Relaxed structures from a DFT study of interstitial W in SiC (P63mc)

They can include metastable forms and reference structures, such as a clean host or a free molecule. Learned potentials proposed many of the starting structures, and made any amorphous part.

A periodic cell (C200Si200W, charge +1, net moment 1 μB), relaxed in DD-r2SCAN (15.1% exact exchange):
401
Lattice="15.3472 0 0 -7.6736 13.291 0 0 0 20.0951" pbc="T T T"
Si 1.534 2.66 -0.001
Si 0.001 5.316 -0.001
Si 3.068 5.316 -0.001
C 9.208 5.186 1.827
C -2.956 10.698 1.827
C 6.025 10.698 1.827
C -0.006 0.01 1.885
C 3.076 0.01 1.885
C 6.153 0.013 1.875
C 9.208 0 1.877
C 12.263 0.013 1.875
C 7.67 2.639 1.875
C 10.747 2.639 1.875
C -1.536 2.658 1.883
C 1.534 2.66 1.884
C 4.605 2.658 1.883
C -3.065 5.306 1.885
C 0.001 5.316 1.884
C 3.068 5.316 1.884
C 6.134 5.306 1.885
C -4.572 7.956 1.89
C -1.524 7.976 1.885
C 1.535 7.976 1.883
C 4.593 7.976 1.885
C 7.641 7.956 1.89
C 0.018 10.639 1.875
C 3.051 10.639 1.875
C -6.139 10.67 1.89
Si 9.208 6.846 2.425
Si -4.394 9.868 2.425
Si 7.463 9.868 2.425
Si -0.001 1.781 2.514
Si 3.07 1.781 2.514
Si 6.139 1.772 2.511
Si 9.208 1.764 2.512
Si 12.277 1.772 2.511
Si -1.528 4.425 2.514
Si 1.535 4.431 2.514
Si 4.597 4.425 2.514
Si 7.646 4.385 2.515
Si 10.77 4.385 2.515
Si -3.044 7.074 2.523
Si 0.008 7.085 2.514
Si 3.061 7.085 2.514
Si 6.113 7.074 2.523
Si -1.482 9.746 2.515
Si 1.535 9.748 2.511
Si 4.551 9.746 2.515
Si -6.139 12.435 2.523
Si 0.007 12.409 2.512
Si 3.062 12.409 2.512
Si -3.044 12.452 2.515
Si 6.113 12.452 2.515
W 9.208 8.861 3.329
C -0.001 1.777 4.403
C 3.07 1.777 4.403
C 6.139 1.772 4.402
C 9.208 1.768 4.402
C 12.277 1.772 4.402
C -1.531 4.427 4.403
C 1.535 4.431 4.403
C 4.6 4.427 4.403
C 7.669 4.412 4.402
C 10.747 4.412 4.402
C -3.047 7.075 4.405
C 0.005 7.087 4.403
C 3.064 7.087 4.403
C 6.116 7.075 4.405
C 1.535 9.747 4.402
C -1.516 9.752 4.402
C 4.585 9.752 4.402
C -6.139 12.432 4.405
C -3.056 12.418 4.402
C 0.003 12.407 4.402
C 3.066 12.407 4.402
C 6.125 12.418 4.402
C 9.208 6.991 4.467
C -4.52 9.796 4.467
C 7.589 9.796 4.467
Si 3.08 0.012 5.029
Si 6.148 0.008 5.029
Si 9.208 0 5.028
Si 12.268 0.008 5.029
Si 15.336 0.012 5.029
Si 7.672 2.646 5.029
Si 10.744 2.646 5.029
Si -1.535 2.658 5.027
Si 1.535 2.661 5.027
Si 4.604 2.658 5.027
Si 0.002 5.315 5.027
Si 3.067 5.315 5.027
Si 6.134 5.301 5.029
Si 9.208 5.27 5.047
Si 12.283 5.301 5.029
Si -1.519 7.978 5.029
Si 1.534 7.975 5.027
Si 4.588 7.978 5.029
Si 0.011 10.638 5.029
Si 3.058 10.638 5.029
Si -3.029 10.656 5.047
Si 6.098 10.656 5.047
Si -4.542 7.939 5.074
Si 7.611 7.939 5.074
Si -6.139 10.705 5.074
C 3.072 0.001 6.91
C 6.142 0.002 6.912
C 9.208 0 6.911
C 12.274 0.002 6.912
C 15.344 0.001 6.91
C -1.536 2.658 6.909
C 1.535 2.658 6.909
C 4.605 2.658 6.909
C 7.674 2.654 6.912
C 10.743 2.654 6.912
C 0 5.317 6.909
C 3.069 5.317 6.909
C 6.139 5.313 6.91
C 9.208 5.3 6.923
C 12.277 5.313 6.91
C -4.6 7.972 6.93
C -1.532 7.977 6.91
C 1.535 7.976 6.909
C 4.601 7.977 6.91
C 7.669 7.972 6.93
C -6.139 10.638 6.93
C -3.055 10.641 6.923
C 0.003 10.635 6.912
C 3.066 10.635 6.912
C 6.124 10.641 6.923
Si 1.535 0.888 7.539
Si 4.607 0.888 7.541
Si 7.675 0.885 7.543
Si 10.741 0.885 7.543
Si 13.809 0.888 7.541
Si 0 3.544 7.539
Si 3.069 3.544 7.539
Si 6.139 3.541 7.541
Si 9.208 3.533 7.549
Si 12.277 3.541 7.541
Si -1.534 6.202 7.539
Si 1.535 6.203 7.539
Si 4.603 6.202 7.539
Si 7.674 6.19 7.548
Si 10.743 6.19 7.548
Si -3.059 8.867 7.548
Si 0.003 8.863 7.541
Si 3.066 8.863 7.541
Si 6.128 8.867 7.548
Si 9.208 8.861 7.544
Si -4.593 11.525 7.548
Si -1.525 11.525 7.549
Si 1.535 11.521 7.543
Si 4.594 11.525 7.549
Si 7.662 11.525 7.548
C 1.534 0.886 9.427
C 4.605 0.886 9.429
C 7.674 0.886 9.43
C 10.742 0.886 9.43
C 13.812 0.886 9.429
C 0 3.544 9.427
C 3.069 3.544 9.427
C 6.139 3.544 9.429
C 9.208 3.541 9.434
C 12.277 3.544 9.429
C -1.535 6.203 9.427
C 1.535 6.203 9.427
C 4.604 6.203 9.427
C 7.673 6.2 9.433
C 10.743 6.2 9.433
C -3.068 8.862 9.433
C 0 8.861 9.429
C 3.069 8.861 9.429
C 6.137 8.862 9.433
C 9.208 8.861 9.43
C -4.602 11.52 9.433
C -1.532 11.521 9.434
C 1.535 11.52 9.43
C 4.601 11.521 9.434
C 7.671 11.52 9.433
Si -1.534 2.659 10.049
Si 1.534 2.659 10.049
Si 4.603 2.659 10.049
Si 0 5.316 10.049
Si 3.069 5.316 10.049
Si 1.534 7.974 10.049
Si -0.001 0.002 10.051
Si 3.07 0.002 10.051
Si 6.14 0.002 10.052
Si 9.208 0 10.051
Si 12.277 0.002 10.052
Si 7.673 2.657 10.052
Si 10.744 2.657 10.052
Si -3.068 5.315 10.051
Si 6.137 5.315 10.051
Si 9.208 5.313 10.054
Si -4.603 7.974 10.051
Si -1.533 7.974 10.051
Si 4.602 7.974 10.051
Si 7.672 7.974 10.051
Si -6.139 10.634 10.051
Si -3.067 10.635 10.054
Si 0.001 10.633 10.052
Si 3.068 10.633 10.052
Si 6.136 10.635 10.054
C 0 0.001 11.933
C 3.069 0.001 11.933
C 6.138 0.001 11.934
C 9.208 0 11.932
C 12.278 0.001 11.934
C -1.534 2.659 11.932
C 1.535 2.659 11.932
C 4.603 2.659 11.932
C 7.673 2.658 11.934
C 10.744 2.658 11.934
C -3.069 5.316 11.933
C 0 5.316 11.932
C 3.069 5.316 11.932
C 6.138 5.316 11.933
C 9.208 5.316 11.935
C -4.604 7.975 11.934
C -1.534 7.974 11.933
C 1.535 7.974 11.932
C 4.603 7.974 11.933
C 7.673 7.975 11.934
C -6.139 10.633 11.934
C -3.069 10.633 11.935
C 0 10.632 11.934
C 3.069 10.632 11.934
C 6.138 10.633 11.935
Si 0 1.773 12.56
Si 3.069 1.773 12.56
Si 6.137 1.773 12.559
Si 9.208 1.772 12.559
Si 12.279 1.773 12.559
Si -1.534 4.43 12.56
Si 1.535 4.431 12.56
Si 4.603 4.43 12.56
Si 7.673 4.43 12.56
Si 10.743 4.43 12.56
Si -3.069 7.088 12.561
Si 0 7.088 12.56
Si 3.069 7.088 12.56
Si 6.138 7.088 12.561
Si 9.208 7.089 12.561
Si -4.604 9.747 12.561
Si -1.535 9.746 12.56
Si 1.535 9.746 12.559
Si 4.604 9.746 12.56
Si 7.673 9.747 12.561
Si -6.139 12.406 12.561
Si -3.07 12.406 12.56
Si 0 12.405 12.559
Si 3.069 12.405 12.559
Si 6.139 12.406 12.56
C 6.137 1.773 14.447
C 9.208 1.773 14.448
C 12.279 1.773 14.447
C 7.673 4.431 14.45
C 10.743 4.431 14.45
C -1.535 9.746 14.45
C 1.535 9.745 14.447
C 4.604 9.746 14.45
C -3.07 12.405 14.45
C 0 12.405 14.448
C 3.069 12.405 14.448
C 6.139 12.405 14.45
C 0 1.773 14.45
C 3.069 1.773 14.45
C -1.534 4.431 14.45
C 1.535 4.431 14.451
C 4.603 4.431 14.45
C -3.07 7.089 14.451
C 0 7.088 14.45
C 3.069 7.088 14.45
C 6.139 7.089 14.451
C 9.208 7.089 14.451
C -4.605 9.747 14.451
C 7.674 9.747 14.451
C -6.139 12.405 14.451
Si 0 0.001 15.068
Si 3.069 0.001 15.068
Si 6.138 0.002 15.064
Si 9.208 0 15.065
Si 12.278 0.002 15.064
Si -1.534 2.659 15.069
Si 1.535 2.659 15.07
Si 4.603 2.659 15.069
Si 7.672 2.658 15.064
Si 10.744 2.658 15.064
Si -3.069 5.316 15.068
Si 0 5.316 15.07
Si 3.069 5.316 15.07
Si 6.138 5.316 15.068
Si 9.208 5.316 15.067
Si -4.604 7.975 15.069
Si -1.534 7.974 15.068
Si 1.535 7.974 15.069
Si 4.603 7.974 15.068
Si 7.673 7.975 15.069
Si -6.139 10.633 15.069
Si -3.069 10.633 15.067
Si 0.001 10.632 15.064
Si 3.068 10.632 15.064
Si 6.138 10.633 15.067
C 6.139 0.003 16.947
C 9.208 0 16.948
C 12.277 0.003 16.947
C 7.671 2.657 16.947
C 10.745 2.657 16.947
C 0.002 10.632 16.947
C 3.067 10.632 16.947
C 0 0.001 16.954
C 3.069 0.001 16.954
C -1.534 2.659 16.954
C 1.535 2.659 16.956
C 4.603 2.659 16.954
C -3.068 5.316 16.954
C 0 5.316 16.956
C 3.069 5.316 16.956
C 6.137 5.316 16.954
C 9.208 5.315 16.954
C -4.605 7.975 16.957
C -1.534 7.974 16.954
C 1.535 7.974 16.954
C 4.603 7.974 16.954
C 7.674 7.975 16.957
C -6.139 10.633 16.957
C -3.068 10.634 16.954
C 6.137 10.634 16.954
Si 1.535 0.888 17.581
Si 4.605 0.887 17.578
Si 7.674 0.886 17.573
Si 10.742 0.886 17.573
Si 13.812 0.887 17.578
Si 0 3.545 17.582
Si 3.069 3.545 17.582
Si 6.138 3.543 17.578
Si 9.208 3.535 17.565
Si 12.278 3.543 17.578
Si -1.534 6.202 17.581
Si 1.535 6.202 17.582
Si 4.603 6.202 17.581
Si 7.671 6.201 17.576
Si 10.745 6.201 17.576
Si -3.067 8.86 17.576
Si 0.001 8.861 17.578
Si 3.068 8.861 17.578
Si 6.136 8.86 17.576
Si 9.208 8.861 17.581
Si -4.604 11.522 17.576
Si -1.527 11.524 17.565
Si 1.535 11.52 17.573
Si 4.596 11.524 17.565
Si 7.673 11.522 17.576
C 1.535 0.886 19.475
C 4.606 0.887 19.471
C 7.675 0.885 19.464
C 10.741 0.885 19.464
C 13.81 0.887 19.471
C 0 3.544 19.474
C 3.069 3.544 19.474
C 6.139 3.543 19.471
C 9.208 3.524 19.45
C 12.277 3.543 19.471
C -1.535 6.203 19.475
C 1.535 6.203 19.474
C 4.604 6.203 19.475
C 7.673 6.199 19.472
C 10.743 6.199 19.472
C -3.066 8.862 19.472
C 0.001 8.862 19.471
C 3.068 8.862 19.471
C 6.135 8.862 19.472
C 9.208 8.861 19.481
C -4.601 11.521 19.472
C -1.517 11.529 19.45
C 1.535 11.521 19.464
C 4.586 11.529 19.45
C 7.67 11.521 19.472
Si 9.208 5.285 20.041
Si -3.042 10.649 20.041
Si 6.111 10.649 20.041
Si -0.002 0.006 20.092
Si 3.071 0.006 20.092
Si 6.144 0.006 20.084
Si 9.208 0 20.086
Si 12.272 0.006 20.084
Si -1.535 2.659 20.092
Si 4.604 2.659 20.092
Si 7.671 2.651 20.084
Si 10.745 2.651 20.084
Si -3.066 5.312 20.092
Si 6.135 5.312 20.092
Si -4.603 7.974 20.085
Si -1.529 7.974 20.092
Si 1.535 7.974 20.092
Si 4.598 7.974 20.092
Si 7.672 7.974 20.085
Si -6.139 10.635 20.085
Si 0.007 10.635 20.084
Si 3.062 10.635 20.084

A periodic cell (C200Si200W), relaxed in DD-r2SCAN (15.1% exact exchange):
401
Lattice="15.3472 0 0 -7.6736 13.291 0 0 0 20.0951" pbc="T T T"
Si 9.208 0.001 0
Si 12.277 0.001 0
Si -1.536 2.659 0
Si 7.674 2.659 0
Si 10.742 2.66 0.002
Si -0.001 5.317 0
Si 3.069 5.318 -0.001
Si 6.139 5.317 0
Si 9.209 5.316 0.002
Si 12.276 5.316 0.002
Si -4.605 7.974 0
Si -1.535 7.974 0
Si 1.534 7.975 0
Si 4.604 7.975 0
Si 7.673 7.974 0
Si 0 10.633 -0.001
Si 3.069 10.633 0
Si 6.138 10.633 -0.001
C 3.069 0 1.876
C 9.208 0.001 1.885
C 12.277 0.001 1.885
C -1.535 2.658 1.886
C 1.537 2.661 1.875
C 4.601 2.661 1.875
C 7.673 2.658 1.886
C 10.742 2.661 1.889
C -0.001 5.317 1.885
C 3.069 5.318 1.883
C 6.139 5.317 1.885
C 9.209 5.316 1.889
C 12.276 5.316 1.889
C -4.605 7.975 1.886
C -1.535 7.974 1.885
C 1.534 7.975 1.885
C 4.604 7.975 1.885
C 7.673 7.974 1.885
C -3.067 10.635 1.875
C 0 10.633 1.883
C 3.069 10.633 1.885
C 6.138 10.633 1.883
C 9.205 10.635 1.875
C -1.535 13.288 1.875
C 7.673 13.288 1.875
Si 0.007 1.768 2.495
Si 3.069 1.772 2.503
Si 6.13 1.768 2.495
Si 9.21 1.771 2.514
Si 12.275 1.771 2.514
Si -1.535 4.433 2.514
Si 1.534 4.431 2.51
Si 4.603 4.431 2.51
Si 7.673 4.433 2.514
Si 10.742 4.431 2.524
Si -3.068 7.088 2.514
Si 0 7.089 2.514
Si 3.069 7.089 2.513
Si 6.138 7.089 2.514
Si 9.206 7.088 2.514
Si -1.535 9.747 2.51
Si 1.534 9.747 2.513
Si 4.603 9.747 2.513
Si 7.673 9.747 2.51
Si -4.605 9.756 2.495
Si -6.139 12.406 2.503
Si -3.07 12.406 2.503
Si -0.001 12.405 2.51
Si 3.069 12.405 2.514
Si 6.139 12.405 2.51
C 0.018 1.762 4.375
C 3.069 1.77 4.391
C 6.12 1.762 4.375
C 9.208 1.772 4.408
C 12.277 1.772 4.408
C -1.535 4.431 4.408
C 1.535 4.429 4.401
C 4.603 4.429 4.401
C 7.673 4.431 4.408
C 10.742 4.431 4.424
C -3.07 7.089 4.408
C -0.001 7.089 4.406
C 3.069 7.089 4.404
C 6.138 7.089 4.406
C 9.207 7.089 4.408
C -1.536 9.748 4.401
C 1.534 9.747 4.404
C 4.604 9.747 4.404
C 7.674 9.748 4.401
C -4.605 9.769 4.375
C -6.137 12.407 4.391
C -3.072 12.407 4.391
C -0.002 12.405 4.401
C 3.069 12.406 4.406
C 6.14 12.405 4.401
Si 3.069 0 5.015
Si -1.507 2.642 4.976
Si 7.645 2.642 4.976
Si 1.541 2.656 5.014
Si 4.597 2.656 5.014
Si 10.742 2.662 5.047
Si 0.003 5.317 5.028
Si 3.069 5.316 5.024
Si 6.135 5.317 5.028
Si 9.211 5.315 5.047
Si 12.274 5.315 5.047
Si -4.605 8.007 4.976
Si -1.533 7.978 5.028
Si 1.535 7.975 5.026
Si 4.603 7.975 5.026
Si 7.671 7.978 5.028
Si -6.14 10.641 5.014
Si -3.069 10.641 5.014
Si -0.001 10.633 5.024
Si 3.069 10.633 5.026
Si 6.139 10.633 5.024
Si -7.668 13.287 5.014
Si -1.541 13.287 5.014
Si 1.532 13.288 5.028
Si 4.605 13.288 5.028
C -1.418 2.591 6.839
C 7.556 2.591 6.839
C -4.605 8.11 6.839
C 3.069 0 6.9
C 10.742 2.63 6.948
C 1.554 2.651 6.898
C 4.584 2.651 6.898
C -3.045 5.331 6.948
C 0.011 5.316 6.912
C 3.069 5.316 6.908
C 6.127 5.316 6.912
C 9.183 5.331 6.948
C -1.53 7.985 6.912
C 1.536 7.976 6.91
C 4.602 7.976 6.91
C 7.668 7.985 6.912
C -0.001 10.634 6.908
C 3.069 10.631 6.91
C 6.139 10.634 6.908
C -6.143 10.654 6.898
C -3.066 10.654 6.898
C -7.658 13.278 6.898
C -1.552 13.278 6.898
C 1.528 13.282 6.912
C 4.61 13.282 6.912
Si 7.645 0.844 7.539
Si 13.84 0.844 7.539
Si 1.541 0.882 7.536
Si 4.597 0.882 7.536
Si 8.978 3.412 7.509
Si 12.506 3.412 7.509
Si 0.05 3.542 7.539
Si 3.069 3.543 7.536
Si 6.088 3.542 7.539
Si 1.54 6.205 7.54
Si 4.597 6.205 7.54
Si 10.743 6.468 7.509
Si -3.047 8.906 7.539
Si 0.004 8.865 7.54
Si 3.069 8.861 7.54
Si 6.133 8.865 7.54
Si 9.185 8.906 7.539
Si -4.605 11.527 7.536
Si -1.537 11.52 7.536
Si 1.533 11.513 7.54
Si 4.605 11.513 7.54
Si 7.674 11.52 7.536
Si 10.742 0.865 7.56
Si -1.516 6.214 7.56
Si 7.654 6.214 7.56
W 10.742 4.431 8.409
C 1.539 0.884 9.427
C 4.598 0.884 9.427
C 7.649 0.864 9.426
C 10.742 0.866 9.436
C 13.836 0.864 9.426
C 0.031 3.536 9.426
C 3.069 3.544 9.426
C 6.107 3.536 9.426
C 9.06 3.459 9.439
C 12.425 3.459 9.439
C -1.517 6.213 9.436
C 1.539 6.204 9.428
C 4.599 6.204 9.428
C 7.655 6.213 9.436
C 10.743 6.374 9.439
C -3.062 8.893 9.426
C 0.003 8.864 9.428
C 3.069 8.861 9.428
C 6.135 8.864 9.428
C 9.2 8.893 9.426
C -4.605 11.525 9.427
C -1.536 11.52 9.426
C 1.533 11.515 9.428
C 4.605 11.515 9.428
C 7.673 11.52 9.426
Si 0.008 5.311 10.049
Si 3.069 5.316 10.049
Si 6.13 5.311 10.049
Si -1.536 7.985 10.049
Si 1.535 7.975 10.049
Si 4.603 7.975 10.049
Si 7.673 7.985 10.049
Si -0.001 10.634 10.049
Si 3.069 10.633 10.049
Si 6.139 10.634 10.049
Si 1.525 13.287 10.049
Si 4.613 13.287 10.049
Si 3.069 0 10.051
Si -1.483 2.628 10.068
Si 7.62 2.628 10.068
Si 10.742 2.631 10.067
Si 1.549 2.654 10.053
Si 4.589 2.654 10.053
Si -3.046 5.331 10.067
Si 9.184 5.331 10.067
Si -4.605 8.036 10.068
Si -6.143 10.648 10.053
Si -3.066 10.648 10.053
Si -7.663 13.281 10.053
Si -1.546 13.281 10.053
C 3.069 0 11.937
C 9.204 -0.001 11.933
C 12.281 -0.001 11.933
C -1.513 2.646 11.948
C 7.651 2.646 11.948
C 1.539 2.655 11.937
C 4.598 2.655 11.937
C 10.742 2.66 11.933
C 0.002 5.314 11.933
C 3.069 5.315 11.934
C 6.135 5.314 11.933
C 9.209 5.316 11.933
C 12.276 5.316 11.934
C -4.605 8 11.948
C -1.536 7.979 11.933
C 1.534 7.975 11.933
C 4.604 7.975 11.933
C 7.674 7.979 11.933
C -6.139 10.64 11.937
C -3.071 10.64 11.937
C -0.002 10.634 11.934
C 3.069 10.633 11.933
C 6.14 10.634 11.934
C -7.668 13.289 11.937
C -1.541 13.289 11.937
Si 10.742 4.431 12.547
Si 0.011 1.766 12.574
Si 3.069 1.771 12.567
Si 6.127 1.766 12.574
Si 9.199 1.771 12.558
Si 12.286 1.771 12.558
Si -1.53 4.424 12.558
Si 1.536 4.428 12.563
Si 4.602 4.428 12.563
Si 7.668 4.424 12.558
Si -3.073 7.097 12.558
Si -0.002 7.088 12.559
Si 3.069 7.088 12.561
Si 6.139 7.088 12.559
Si 9.211 7.097 12.558
Si -1.537 9.75 12.563
Si 1.534 9.748 12.561
Si 4.604 9.748 12.561
Si 7.675 9.75 12.563
Si -4.605 9.76 12.574
Si -6.138 12.406 12.567
Si -3.071 12.406 12.567
Si -0.004 12.405 12.563
Si 3.069 12.407 12.559
Si 6.141 12.405 12.563
C 9.207 1.773 14.449
C 12.278 1.773 14.449
C -1.535 4.43 14.449
C 7.673 4.43 14.449
C 10.742 4.431 14.444
C -3.07 7.089 14.449
C -0.001 7.089 14.45
C 6.139 7.089 14.45
C 9.208 7.089 14.449
C 3.069 12.406 14.45
C 0.004 1.77 14.46
C 3.069 1.772 14.456
C 6.134 1.77 14.46
C 1.535 4.43 14.453
C 4.603 4.43 14.453
C 3.069 7.089 14.451
C -1.536 9.748 14.453
C 1.534 9.747 14.451
C 4.604 9.747 14.451
C 7.674 9.748 14.453
C -4.605 9.752 14.46
C -6.139 12.406 14.456
C -3.071 12.406 14.456
C -0.001 12.406 14.453
C 6.139 12.406 14.453
Si 0 -0.001 15.076
Si 3.069 0 15.075
Si 6.137 -0.001 15.076
Si 9.208 0.001 15.071
Si 12.277 0.001 15.071
Si -1.534 2.658 15.071
Si 1.536 2.658 15.076
Si 4.602 2.658 15.076
Si 7.672 2.658 15.071
Si 10.742 2.66 15.068
Si -0.001 5.317 15.071
Si 3.069 5.317 15.072
Si 6.139 5.317 15.071
Si 9.209 5.316 15.068
Si 12.276 5.316 15.068
Si -4.605 7.976 15.071
Si -1.536 7.975 15.071
Si 1.534 7.975 15.071
Si 4.604 7.975 15.071
Si 7.674 7.975 15.071
Si -6.14 10.635 15.076
Si -3.069 10.635 15.076
Si 0 10.633 15.072
Si 3.069 10.634 15.071
Si 6.138 10.633 15.072
C -0.001 0 16.959
C 3.069 0 16.958
C 6.139 0 16.959
C 9.208 0.001 16.956
C 12.277 0.001 16.956
C -1.536 2.659 16.956
C 1.534 2.66 16.959
C 4.603 2.66 16.959
C 7.674 2.659 16.956
C 10.742 2.659 16.955
C -3.07 5.317 16.955
C -0.001 5.317 16.956
C 3.069 5.318 16.956
C 6.139 5.317 16.956
C 9.208 5.317 16.955
C -4.605 7.974 16.956
C -1.535 7.974 16.956
C 1.534 7.975 16.956
C 4.604 7.975 16.956
C 7.673 7.974 16.956
C -6.14 10.633 16.959
C -3.069 10.633 16.959
C 0 10.633 16.956
C 3.069 10.633 16.956
C 6.137 10.633 16.956
Si 1.534 0.887 17.583
Si 4.604 0.887 17.583
Si 7.674 0.887 17.584
Si 10.742 0.888 17.584
Si 13.811 0.887 17.584
Si -0.001 3.545 17.584
Si 3.069 3.546 17.584
Si 6.139 3.545 17.584
Si 9.208 3.545 17.583
Si 12.277 3.545 17.583
Si -1.536 6.202 17.584
Si 1.534 6.203 17.584
Si 4.604 6.203 17.584
Si 7.674 6.202 17.584
Si 10.742 6.202 17.583
Si -3.07 8.86 17.584
Si -0.001 8.861 17.584
Si 3.069 8.861 17.584
Si 6.138 8.861 17.584
Si 9.208 8.86 17.584
Si -4.605 11.519 17.583
Si -1.534 11.518 17.584
Si 1.535 11.52 17.584
Si 4.603 11.52 17.584
Si 7.672 11.518 17.584
C 1.534 0.887 19.472
C 4.604 0.887 19.472
C 7.674 0.887 19.474
C 10.742 0.888 19.475
C 13.811 0.887 19.474
C -0.002 3.545 19.474
C 3.069 3.547 19.471
C 6.14 3.545 19.474
C 9.208 3.545 19.475
C 12.277 3.545 19.475
C -1.536 6.202 19.475
C 1.534 6.203 19.475
C 4.604 6.203 19.475
C 7.674 6.202 19.475
C 10.742 6.202 19.475
C -3.07 8.86 19.474
C -0.001 8.861 19.475
C 3.069 8.861 19.475
C 6.138 8.861 19.475
C 9.208 8.86 19.474
C -4.605 11.519 19.472
C -1.533 11.518 19.471
C 1.535 11.52 19.475
C 4.603 11.52 19.475
C 7.671 11.518 19.471
Si 3.069 0 20.089
Si 6.139 -0.001 20.089
Si 15.346 -0.001 20.089
Si 1.535 2.66 20.089
Si 4.603 2.66 20.089
Si -3.068 10.633 20.089
Si 9.206 10.633 20.089
